Relaxed surfaces of Y3MnCo8 (R-3m)

Miller indices refer to the conventional cell with roughly a = 5.0 Å, c = 24.7 Å. A slab's termination, or an adsorbate's site, needn't be the most stable one. Unless it was free, the lattice is the bulk crystal's, which may come from another functional.

A (10-11) slab (48 Co, 6 Mn and 18 Y atoms, net moment 86.7 μB), relaxed in r2SCAN:
72
Lattice="8.5568 0 0 2.9952 9.6719 0 0 0 28.2408" pbc="T T F"
Y 3.304 9.551 8.007
Y 5.187 0.994 8.052
Y 6.729 5.868 8.069
Co 7.673 2.832 8.264
Co 9.216 7.795 8.291
Co 1.182 2.326 9.293
Co 2.639 7.057 9.314
Co 3.449 2.913 9.438
Co 4.183 5.284 9.438
Co 2.668 0.474 9.508
Co 4.916 7.738 9.501
Mn 5.846 3.468 9.724
Mn 7.321 8.316 9.749
Co 7.566 1.54 10.144
Co 8.288 4.121 10.097
Co 8.988 6.39 10.14
Co 9.847 8.927 10.174
Co 2.071 4.639 10.388
Co 3.648 9.437 10.812
Y 4.748 1.177 11.286
Y 6.212 6.001 11.288
Co 4.108 3.998 11.701
Co 5.678 8.84 11.755
Y 1.562 2.197 11.978
Y 3.017 6.924 12.008
Co 7.512 0.31 12.346
Co 9.015 5.144 12.282
Y 6.925 3.154 12.543
Y 8.42 7.973 12.58
Co 2.433 4.502 13.491
Co 4.003 9.361 13.454
Co 4.066 2.724 13.723
Co 4.805 5.128 13.733
Co 3.326 0.302 13.767
Co 5.582 7.545 13.771
Mn 5.776 0.861 14.12
Mn 7.274 5.697 14.12
Co 8.226 1.421 14.473
Co 8.965 3.849 14.47
Co 9.742 6.266 14.508
Co 10.481 8.67 14.517
Co 3.558 6.892 14.75
Co 1.988 2.033 14.787
Y 6.127 3.422 15.661
Y 7.622 8.24 15.697
Co 4.04 1.413 15.895
Co 5.532 6.25 15.959
Y 2.974 4.47 16.233
Y 4.428 9.197 16.263
Co 8.869 2.554 16.485
Co 10.439 7.396 16.54
Y 6.804 0.545 16.954
Y 8.335 5.394 16.953
Co 2.343 1.957 17.429
Co 3.92 6.755 17.853
Co 3.986 0.182 18.097
Co 4.7 2.467 18.067
Co 5.559 5.004 18.101
Co 6.259 7.273 18.144
Mn 7.226 3.078 18.492
Mn 8.701 7.926 18.517
Co 8.884 1.249 18.733
Co 9.631 3.656 18.739
Co 10.364 6.11 18.803
Co 11.098 8.481 18.802
Co 3.352 4.338 18.927
Co 4.808 9.068 18.948
Co 5.331 3.6 19.95
Co 6.874 8.562 19.977
Y 6.365 0.728 20.189
Y 2.686 1.843 20.234
Y 7.818 5.526 20.171

A (11-26) slab (40 Co, 5 Mn and 15 Y atoms, net moment 73.5 μB), relaxed in r2SCAN:
60
Lattice="8.7685 0 0 2.9228 9.5028 0 0 0 26.1106" pbc="T T F"
Co 8.82 2.77 7.876
Y 4.353 3.985 8.166
Mn 1.489 4.768 8.662
Y 7.365 5.508 8.735
Y 2.883 9.356 8.716
Co 6.688 2.153 8.802
Co 2.134 2.182 8.907
Co 4.985 7.073 8.946
Co 9.581 7.189 9.014
Co 8.565 9.279 8.998
Co 5.928 9.24 9.063
Co 4.322 1.576 9.782
Co 2.933 6.458 9.825
Y 8.709 2.908 10.525
Co 6.561 0.876 10.839
Mn 5.82 3.389 10.764
Co 5.179 5.796 10.842
Co 2.132 0.873 10.915
Co 9.409 5.794 10.951
Co 4.31 8.118 10.996
Co 10.279 8.075 11.038
Y 7.301 8.052 11.093
Y 2.931 3.942 11.165
Co 8.711 0.296 11.95
Co 7.291 5.181 11.937
Y 4.389 1.517 12.729
Co 5.115 4.464 13.035
Co 5.601 6.777 13.011
Mn 1.461 2.054 13.055
Co 9.49 4.495 13.056
Y 2.923 6.806 13.055
Co 9.013 6.834 13.1
Co 5.124 9.116 13.055
Co 9.499 9.148 13.076
Y 7.302 2.592 13.381
Co 2.98 3.813 14.161
Co 7.323 8.431 14.174
Y 8.761 0.167 14.946
Y 7.313 5.56 15.018
Co 4.336 5.536 15.073
Co 10.305 5.494 15.115
Co 9.559 3.236 15.196
Co 5.205 7.818 15.16
Mn 5.871 0.72 15.347
Co 5.131 3.233 15.271
Co 9.435 7.816 15.269
Y 2.983 1.201 15.586
Co 7.369 2.533 16.328
Co 2.913 7.154 16.286
Co 8.686 4.372 17.047
Co 6.05 4.332 17.113
Co 5.033 6.423 17.096
Co 0.789 1.927 17.203
Co 9.63 6.539 17.164
Co 5.004 1.956 17.309
Y 2.962 4.255 17.395
Y 7.25 8.104 17.376
Mn 4.356 8.843 17.449
Y 7.338 0.124 17.944
Co 2.871 1.339 18.235

A (0001) slab (32 Co, 4 Mn and 12 Y atoms, net moment 60.1 μB), relaxed in r2SCAN:
48
Lattice="5.0625 0 0 0 8.7685 0 0 0 31.3842" pbc="T T F"
Mn 0 8.763 7.755
Y 2.531 1.714 8.214
Y 0 5.718 8.254
Co 0 1.559 9.7
Co 1.304 8.045 9.691
Co 3.759 8.045 9.691
Co 1.187 3.653 9.796
Co 3.875 3.653 9.796
Co 2.531 5.968 9.776
Co 0 0.036 11.542
Y 2.531 1.476 11.599
Co 2.531 4.436 11.566
Y 0 5.874 11.61
Co 0 2.932 11.816
Co 2.531 7.347 11.768
Co 0 1.425 13.586
Co 1.307 3.683 13.586
Co 3.755 3.683 13.586
Co 2.531 5.823 13.582
Co 1.231 8.064 13.571
Co 3.831 8.064 13.571
Y 2.531 1.462 15.034
Y 0 5.843 15.027
Mn 0 2.92 15.699
Mn 2.531 7.31 15.685
Y 0 8.767 16.35
Y 2.531 4.387 16.357
Co 2.531 0.037 17.798
Co 1.3 2.166 17.813
Co 3.762 2.166 17.813
Co 0 4.407 17.802
Co 1.224 6.547 17.798
Co 3.838 6.547 17.798
Co 0 2.883 19.617
Co 2.531 7.298 19.568
Co 2.531 1.425 19.842
Y 2.531 4.356 19.774
Co 0 5.794 19.818
Y 0 8.754 19.786
Co 0 4.262 21.609
Co 1.344 6.576 21.588
Co 3.718 6.576 21.588
Co 1.228 2.185 21.693
Co 3.835 2.185 21.693
Co 2.531 8.671 21.684
Y 2.531 4.512 23.13
Y 0 8.516 23.17
Mn 2.531 1.467 23.629

A (01-12) slab (24 Co, 3 Mn and 9 Y atoms, net moment 43.8 μB), relaxed in r2SCAN:
36
Lattice="5.0625 0 0 0 8.5568 0 0 0 26.3813" pbc="T T F"
Y 0 5.204 7.534
Co 1.286 2.34 7.811
Co 3.777 2.34 7.811
Co 2.531 0.221 8.093
Co 2.531 6.517 8.523
Mn 2.531 4.171 8.921
Y 0 8.376 9.086
Co 2.531 1.683 9.87
Y 0 3.118 10.152
Co 1.201 5.896 10.377
Co 3.862 5.896 10.377
Co 2.531 7.914 10.612
Co 1.255 1.013 11.831
Co 3.808 1.013 11.831
Co 0 7.444 11.817
Y 2.531 3.881 11.984
Co 0 5.198 12.525
Mn 0 2.781 13.191
Y 2.531 7.059 13.191
Co 0 0.363 13.856
Y 2.531 1.681 14.397
Co 1.255 4.548 14.55
Co 3.808 4.548 14.55
Co 0 6.674 14.565
Co 2.531 6.205 15.769
Co 1.201 8.223 16.004
Co 3.862 8.223 16.004
Y 0 2.443 16.23
Co 2.531 3.878 16.511
Y 0 5.743 17.295
Mn 2.531 1.39 17.461
Co 2.531 7.601 17.858
Co 2.531 5.341 18.289
Co 1.286 3.222 18.57
Co 3.777 3.222 18.57
Y 0 0.358 18.847

A (10-11) slab (24 Co, 3 Mn and 9 Y atoms, net moment 43.6 μB), relaxed in r2SCAN with the first 14 atoms held:
36
Lattice="5.0625 0 0 -2.5313 8.1738 0 0 0 27.9286" pbc="T T F"
Co 0 2.675 11.651
Y 2.531 0.784 11.964
Co 2.531 7.066 12.276
Y 0 5.635 12.567
Co 0 0.971 13.415
Co 1.239 3.059 13.762
Co 3.824 3.059 13.762
Mn 2.531 5.263 14.12
Co -1.239 7.466 14.478
Co 1.239 7.466 14.478
Co 2.531 1.381 14.826
Y 0 4.891 15.673
Co 2.531 3.459 15.965
Y 0 1.568 16.277
Y 0 0.222 7.89
Y 2.531 4.593 8.015
Co 0 6.514 8.229
Co 2.531 0.384 9.255
Co 1.251 2.36 9.426
Co 3.811 2.36 9.426
Mn 0 4.487 9.699
Co -1.332 6.671 10.12
Co 1.332 6.671 10.12
Co 0 0.59 10.644
Y 2.531 4.112 11.266
Co 0 7.848 16.51
Y 2.531 6.415 16.92
Co 2.531 1.797 17.834
Co 1.331 3.858 18.118
Co 3.731 3.858 18.118
Mn 0 6.055 18.467
Co 1.282 0.001 18.779
Co 3.781 0.001 18.779
Co 0 1.984 18.945
Co 0 4.2 19.978
Y 2.531 5.912 20.157

A (11-26) slab (40 Co, 5 Mn and 15 Y atoms, net moment 74 μB), relaxed in r2SCAN with the first 23 atoms held:
60
Lattice="8.7685 0 0 2.9228 9.5028 0 0 0 25.3325" pbc="T T F"
Co 2.208 0.962 10.84
Co 6.592 0.934 10.886
Mn 5.846 3.403 10.913
Co 5.099 5.872 10.94
Co 10.23 8.09 10.873
Y 7.307 8.154 10.913
Co 9.484 5.844 10.986
Co 4.384 8.218 10.953
Y 2.923 3.948 11.256
Co 8.737 0.274 11.934
Co 7.338 5.184 12.034
Y 4.384 1.51 12.712
Co 5.846 6.742 13.015
Co 5.13 9.088 13.028
Co 9.515 9.117 12.983
Mn 1.461 2.054 13.055
Co 5.099 4.495 13.128
Co 9.484 4.524 13.083
Y 2.923 6.806 13.055
Co 8.769 6.87 13.096
Y 7.307 2.599 13.398
Co 7.276 8.428 14.076
Co 2.954 3.835 14.176
Co 7.425 7.917 7.811
Co 8.76 2.794 7.879
Y 4.307 4.044 8.21
Mn 10.218 4.836 8.72
Y 11.629 9.339 8.661
Co 2.1 2.261 8.837
Co 5.701 0.05 8.909
Co 6.666 2.247 8.855
Y 7.306 5.306 8.929
Co 9.416 7.278 8.865
Co 5.898 9.312 8.916
Co 5.046 7.085 8.966
Co 4.274 1.662 9.799
Co 2.917 6.514 9.784
Y 8.754 2.874 10.564
Y 8.767 0.148 14.945
Y 7.303 5.495 15.095
Co 10.313 5.493 15.088
Co 4.294 5.607 15.05
Co 5.178 7.841 15.16
Co 9.439 7.772 15.227
Mn 5.834 0.624 15.286
Co 9.548 3.211 15.25
Co 5.107 3.264 15.315
Y 2.989 1.236 15.654
Co 7.332 2.502 16.333
Co 2.9 7.139 16.308
Co 0.633 1.916 17.138
Co 8.716 4.392 17.133
Co 5.027 6.396 17.104
Co 9.605 6.522 17.15
Co 5.314 1.981 17.219
Co 6.129 4.41 17.267
Y 7.259 8.024 17.343
Y 2.987 4.323 17.362
Mn 4.346 8.822 17.425
Y 10.259 9.408 17.933

A (01-15) slab (32 Co, 4 Mn and 12 Y atoms, net moment 58.7 μB), relaxed in r2SCAN with the first 18 atoms held:
48
Lattice="5.0625 0 0 2.5313 10.8659 0 0 0 27.9346" pbc="T T F"
Y 2.531 2.47 11.869
Co 2.531 6.879 11.926
Co 2.531 9.315 12.207
Mn 5.063 1.011 12.517
Co 5.063 3.572 12.828
Co 5.063 6.008 13.109
Y 5.063 10.417 13.166
Co 3.77 7.873 13.795
Co 6.355 7.873 13.795
Y 2.531 4.969 14.14
Co 1.292 2.066 14.485
Co 3.77 2.066 14.485
Y 2.531 10.387 15.113
Co 5.063 3.931 15.171
Co 5.063 6.367 15.452
Mn 5.063 8.928 15.762
Co 2.531 0.623 16.073
Co 2.531 3.06 16.354
Y 2.531 10.529 7.745
Co 3.72 7.91 8.134
Co 6.405 7.91 8.134
Y 5.063 5.516 8.163
Co 5.063 9.671 8.792
Co 2.531 1.141 9.046
Mn 2.531 3.949 9.199
Co 2.531 6.379 9.51
Y 5.063 2.477 9.843
Co 2.531 8.868 9.966
Co 3.801 10.785 10.582
Co 6.324 10.785 10.582
Y 5.063 7.774 10.866
Co 1.222 4.998 11.129
Co 3.84 4.998 11.129
Y 2.531 7.437 16.463
Co 1.205 4.922 17.128
Co 3.857 4.922 17.128
Y 5.063 2.088 17.439
Co 3.793 9.948 17.652
Co 6.332 9.948 17.652
Co 2.531 0.845 18.466
Y 5.063 7.491 18.568
Co 2.531 3.459 18.703
Mn 2.531 5.908 19.041
Co 2.531 8.611 19.061
Co 5.063 0.17 19.383
Co 1.295 2.033 20.043
Co 3.767 2.033 20.043
Y 5.063 4.438 20.112

A (1 0 -1 10) slab (40 Co, 5 Mn and 15 Y atoms, net moment 74.5 μB), relaxed in r2SCAN:
60
Lattice="5.0625 0 0 0 16.6808 0 0 0 27.0836" pbc="T T F"
Co 0 14.172 7.794
Y 0 1.365 8.318
Co 0 12.113 8.864
Co 1.365 15.77 8.893
Co 3.698 15.77 8.893
Y 2.531 13.012 9.219
Mn 0 4.197 9.308
Y 0 7.522 9.742
Co 2.531 0.963 9.804
Co 1.256 10.191 10.029
Co 3.806 10.191 10.029
Co 0 14.348 10.131
Y 2.531 5.21 10.358
Co 1.264 2.699 10.796
Co 3.799 2.699 10.796
Co 2.531 15.499 10.974
Co 0 12.039 11.082
Mn 2.531 8.29 11.206
Y 0 0.139 11.555
Co 0 4.715 11.722
Co 1.269 13.901 12.166
Co 3.794 13.901 12.166
Y 2.531 11.227 12.256
Co 2.531 1.355 12.423
Y 0 9.245 12.527
Co 1.248 6.602 12.646
Co 3.814 6.602 12.646
Co 0 2.648 12.999
Co 2.531 15.833 13.32
Y 2.531 3.841 13.542
Mn 0 12.181 13.542
Co 2.531 8.53 13.764
Co 0 5.034 14.085
Co 1.248 1.08 14.438
Co 3.814 1.08 14.438
Y 0 15.118 14.557
Co 2.531 6.327 14.661
Y 2.531 13.136 14.828
Co 1.269 10.462 14.917
Co 3.794 10.462 14.917
Co 0 2.967 15.361
Y 0 7.543 15.529
Mn 2.531 16.073 15.878
Co 0 12.324 16.002
Co 2.531 8.864 16.11
Co 1.264 4.983 16.288
Co 3.799 4.983 16.288
Y 2.531 2.472 16.726
Co 0 10.015 16.953
Co 1.256 14.172 17.055
Co 3.806 14.172 17.055
Y 0 0.16 17.341
Co 2.531 6.719 17.279
Mn 0 3.485 17.776
Y 2.531 11.351 17.865
Co 1.365 8.593 18.191
Co 3.698 8.593 18.191
Co 0 12.25 18.22
Y 0 6.317 18.766
Co 0 10.191 19.29

A (01-18) slab (40 Co, 5 Mn and 15 Y atoms, net moment 74 μB), relaxed in r2SCAN:
60
Lattice="5.0625 0 0 0 14.1902 0 0 0 27.0146" pbc="T T F"
Y 2.531 8.891 7.789
Co 0 4.291 7.905
Co 2.531 1.133 7.99
Mn 0 7.097 8.361
Co 1.229 11.285 8.448
Co 3.834 11.285 8.448
Y 2.531 5.396 8.526
Y 0 14.154 8.582
Co 1.268 2.761 9.005
Co 3.795 2.761 9.005
Co 0 9.402 9.309
Co 2.531 12.982 9.282
Co 2.531 1.016 10.268
Co 0 11.728 10.368
Co 1.32 7.679 10.475
Co 3.742 7.679 10.475
Y 0 5.116 10.603
Y 2.531 10.454 10.901
Mn 2.531 3.548 11.067
Y 0 1.97 11.407
Co 1.26 13.487 11.36
Co 3.802 13.487 11.36
Co 0 9.201 11.83
Co 2.531 5.927 11.857
Co 2.531 8.227 12.544
Co 0 11.541 12.646
Co 1.259 4.16 13.182
Co 3.803 4.16 13.182
Y 2.531 1.489 13.313
Y 0 6.966 13.507
Mn 0 14.061 13.507
Y 2.531 12.443 13.702
Co 1.259 9.772 13.832
Co 3.803 9.772 13.832
Co 0 2.391 14.369
Co 2.531 5.704 14.47
Co 0 4.731 15.184
Co 2.531 8.005 15.158
Y 0 11.961 15.608
Co 1.26 0.445 15.654
Co 3.802 0.445 15.654
Mn 2.531 10.384 15.948
Y 2.531 3.478 16.114
Y 0 8.816 16.411
Co 1.32 6.253 16.539
Co 3.742 6.253 16.539
Co 0 2.204 16.647
Co 2.531 12.915 16.746
Co 2.531 0.95 17.732
Co 0 4.53 17.706
Co 1.268 11.171 18.009
Co 3.795 11.171 18.009
Y 0 13.968 18.433
Y 2.531 8.536 18.488
Co 1.229 2.647 18.567
Co 3.834 2.647 18.567
Mn 0 6.834 18.654
Co 2.531 12.799 19.024
Co 0 9.64 19.109
Y 2.531 5.041 19.225

A (10-14) slab (24 Co, 3 Mn and 9 Y atoms, net moment 43 μB), relaxed in r2SCAN:
36
Lattice="5.0625 0 0 0 9.9422 0 0 0 25.5139" pbc="T T F"
Y 0 6.915 7.511
Co 0 3.927 8.214
Co 0 1.52 8.384
Co 1.246 9.336 8.676
Co 3.817 9.336 8.676
Y 2.531 2.422 9.079
Mn 2.531 7.212 9.132
Co 1.3 5.124 9.716
Co 3.763 5.124 9.716
Co 0 3.176 10.45
Co 0 0.764 10.483
Y 0 7.523 10.672
Y 2.531 9.478 11.189
Co 2.531 3.948 11.496
Co 2.531 6.359 11.632
Co 1.283 1.999 12.163
Co 3.78 1.999 12.163
Y 0 4.787 12.757
Mn 0 9.758 12.757
Co 1.283 7.574 13.351
Co 3.78 7.574 13.351
Co 2.531 3.215 13.882
Co 2.531 5.625 14.018
Y 2.531 0.095 14.325
Y 0 2.051 14.842
Co 0 8.809 15.031
Co 0 6.397 15.064
Co 1.3 4.449 15.798
Co 3.763 4.449 15.798
Mn 2.531 2.361 16.382
Y 2.531 7.151 16.435
Co 1.246 0.238 16.838
Co 3.817 0.238 16.838
Co 0 8.053 17.13
Co 0 5.646 17.3
Y 0 2.659 18.003

A (0001) slab (16 Co, 2 Mn and 6 Y atoms, net moment 30.1 μB), relaxed in r2SCAN with the first 9 atoms held:
24
Lattice="5.0625 0 0 -2.5313 4.3843 0 0 0 30.7405" pbc="T T F"
Co 0 1.43 13.588
Co -1.292 3.669 13.588
Co 1.292 3.669 13.588
Y 2.531 1.461 15.048
Mn 0 2.923 15.692
Y 0 0 16.336
Co 2.531 0.031 17.796
Co 1.292 2.177 17.796
Co 3.77 2.177 17.796
Mn 0 0 7.825
Y 2.531 1.461 8.197
Co 0 1.505 9.746
Co -1.228 3.632 9.746
Co 1.228 3.632 9.746
Co 0 0 11.598
Y 2.531 1.461 11.613
Co 0 2.923 11.768
Co 0 2.923 19.577
Y 0 0 19.756
Co 2.531 1.461 19.876
Co -1.192 2.235 21.633
Co 1.192 2.235 21.633
Co 0 4.299 21.633
Y 0 0 23.117

A (02-21) slab (40 Co, 5 Mn and 15 Y atoms, net moment 74.2 μB), relaxed in r2SCAN with the first 19 atoms held:
60
Lattice="5.0625 0 0 -2.5313 16.1504 0 0 0 25.8587" pbc="T T F"
Co 0 1.509 11.129
Co -1.239 9.589 11.083
Co 1.239 9.589 11.083
Y 2.531 2.967 11.23
Co 2.531 7.688 11.659
Mn 2.531 11.617 12.016
Co 2.531 15.546 12.373
Y 0 4.117 12.802
Co 2.531 5.574 12.904
Co -1.239 13.645 12.95
Co 1.239 13.645 12.95
Y 0 7.48 13.108
Co 1.239 1.315 13.266
Co 3.824 1.315 13.266
Co 2.531 9.386 13.312
Y 0 10.844 13.413
Co 0 15.564 13.842
Mn 2.531 3.343 14.199
Co 2.531 7.273 14.556
Mn 0 12.315 7.538
Y 2.531 4.133 8.09
Co 0 15.941 8.241
Co -1.31 14.04 8.749
Co 1.31 14.04 8.749
Co 0 5.946 8.808
Y 2.531 11.246 8.823
Y 2.531 7.736 8.883
Co 1.293 1.726 8.952
Co 3.77 1.726 8.952
Co 0 9.713 9.108
Co 2.531 15.974 9.339
Mn 0 3.703 9.753
Co 0 7.639 10.34
Y 0 12.347 10.581
Co 1.341 5.696 10.732
Co 3.722 5.696 10.732
Co 2.531 13.83 10.779
Y 0 15.74 10.932
Y 2.531 11.989 15.035
Co 0 13.466 14.997
Co 1.306 5.316 15.137
Co 3.756 5.316 15.137
Y 2.531 15.381 15.283
Co 2.531 1.151 15.476
Co -1.34 9.24 15.48
Co 1.34 9.24 15.48
Y 0 2.657 15.631
Co 0 7.274 15.821
Mn 0 11.22 16.451
Co 0 15.077 16.833
Co 0 5.281 17.024
Y 2.531 7.15 17.307
Co -1.274 13.168 17.283
Co 1.274 13.168 17.283
Co 1.26 0.807 17.385
Co 3.803 0.807 17.385
Co 0 8.97 17.389
Y 2.531 3.525 17.533
Co 2.531 15.046 18.007
Y 2.531 10.751 18.119
